Relaxed crystal structures

Li2Ba3H4OCl2 (I4/mmm), relaxed in r2SCAN:
{"group": "I4/mmm", "cell": {"a": 4.098, "c": 25.542}, "sites": [["Ba", "2a", 0, 0, 0], ["Ba", "4e", 0, 0, 0.1607], ["Li", "4e", 0, 0, 0.4293], ["O", "2b", 0, 0, 0.5], ["Cl", "4e", 0, 0, 0.2934], ["H", "8g", 0, 0.5, 0.0949]]}

KLi2Ba2H5Cl2 (I4/mmm), relaxed in r2SCAN:
{"group": "I4/mmm", "cell": {"a": 4.219, "c": 24.621}, "sites": [["K", "2a", 0, 0, 0], ["Ba", "4e", 0, 0, 0.1607], ["Li", "4e", 0, 0, 0.4261], ["H", "2b", 0, 0, 0.5], ["Cl", "4e", 0, 0, 0.2954], ["H", "8g", 0, 0.5, 0.095]]}

CsNa2Ba2H5Cl2 (I4/mmm), relaxed in r2SCAN:
{"group": "I4/mmm", "cell": {"a": 4.434, "c": 25.798}, "sites": [["Cs", "2a", 0, 0, 0], ["Ba", "4e", 0, 0, 0.1682], ["Na", "4e", 0, 0, 0.4139], ["H", "2b", 0, 0, 0.5], ["Cl", "4e", 0, 0, 0.2932], ["H", "8g", 0, 0.5, 0.1088]]}

CsNa2Ba2H5I2 (I4/mmm), relaxed in r2SCAN:
{"group": "I4/mmm", "cell": {"a": 4.609, "c": 27.861}, "sites": [["Cs", "2a", 0, 0, 0], ["Ba", "4e", 0, 0, 0.1532], ["Na", "4e", 0, 0, 0.4206], ["H", "2b", 0, 0, 0.5], ["I", "4e", 0, 0, 0.2962], ["H", "8g", 0, 0.5, 0.0997]]}

RbNa2Ba2H5Br2 (I4/mmm), relaxed in r2SCAN:
{"group": "I4/mmm", "cell": {"a": 4.474, "c": 26.483}, "sites": [["Rb", "2a", 0, 0, 0], ["Ba", "4e", 0, 0, 0.1627], ["Na", "4e", 0, 0, 0.417], ["H", "2b", 0, 0, 0.5], ["Br", "4e", 0, 0, 0.2938], ["H", "8g", 0, 0.5, 0.1049]]}

RbNa2Ba2H4Br2F (I4/mmm), relaxed in r2SCAN:
{"group": "I4/mmm", "cell": {"a": 4.437, "c": 26.473}, "sites": [["Rb", "2a", 0, 0, 0], ["Ba", "4e", 0, 0, 0.162], ["Na", "4e", 0, 0, 0.4183], ["F", "2b", 0, 0, 0.5], ["Br", "4e", 0, 0, 0.294], ["H", "8g", 0, 0.5, 0.1037]]}

CsNa2Ba2H7 (I4/mmm), relaxed in HSEsol:
{"group": "I4/mmm", "cell": {"a": 4.263, "c": 24.114}, "sites": [["Cs", "2a", 0, 0, 0], ["Ba", "4e", 0, 0, 0.1787], ["Na", "4e", 0, 0, 0.4081], ["H", "2b", 0, 0, 0.5], ["H", "4e", 0, 0, 0.2914], ["H", "8g", 0, 0.5, 0.1163]]}

KNa2Ba2H5Br2 (I4/mmm), relaxed in r2SCAN:
{"group": "I4/mmm", "cell": {"a": 4.45, "c": 26.518}, "sites": [["K", "2a", 0, 0, 0], ["Ba", "4e", 0, 0, 0.1624], ["Na", "4e", 0, 0, 0.4175], ["H", "2b", 0, 0, 0.5], ["Br", "4e", 0, 0, 0.2939], ["H", "8g", 0, 0.5, 0.1043]]}

CsNa2Ba2H4I2Cl (I4/mmm), relaxed in r2SCAN:
{"group": "I4/mmm", "cell": {"a": 4.702, "c": 29.029}, "sites": [["Cs", "2a", 0, 0, 0], ["Ba", "4e", 0, 0, 0.1594], ["Na", "4e", 0, 0, 0.4067], ["Cl", "2b", 0, 0, 0.5], ["I", "4e", 0, 0, 0.293], ["H", "8g", 0, 0.5, 0.1095]]}

Na2Ba3H4SBr2 (I4/mmm), relaxed in HSEsol:
{"group": "I4/mmm", "cell": {"a": 4.413, "c": 28.254}, "sites": [["Ba", "2a", 0, 0, 0], ["Ba", "4e", 0, 0, 0.1699], ["Na", "4e", 0, 0, 0.4036], ["S", "2b", 0, 0, 0.5], ["Br", "4e", 0, 0, 0.2904], ["H", "8g", 0, 0.5, 0.1164]]}

KNa2Ba2H5Br2 (I4/mmm), relaxed in HSEsol:
{"group": "I4/mmm", "cell": {"a": 4.398, "c": 26.276}, "sites": [["K", "2a", 0, 0, 0], ["Ba", "4e", 0, 0, 0.1637], ["Na", "4e", 0, 0, 0.4168], ["H", "2b", 0, 0, 0.5], ["Br", "4e", 0, 0, 0.2935], ["H", "8g", 0, 0.5, 0.1058]]}

CsNa2Ba2H5Br2 (I4/mmm), relaxed in r2SCAN:
{"group": "I4/mmm", "cell": {"a": 4.51, "c": 26.433}, "sites": [["Cs", "2a", 0, 0, 0], ["Ba", "4e", 0, 0, 0.1631], ["Na", "4e", 0, 0, 0.4162], ["H", "2b", 0, 0, 0.5], ["Br", "4e", 0, 0, 0.2937], ["H", "8g", 0, 0.5, 0.1057]]}
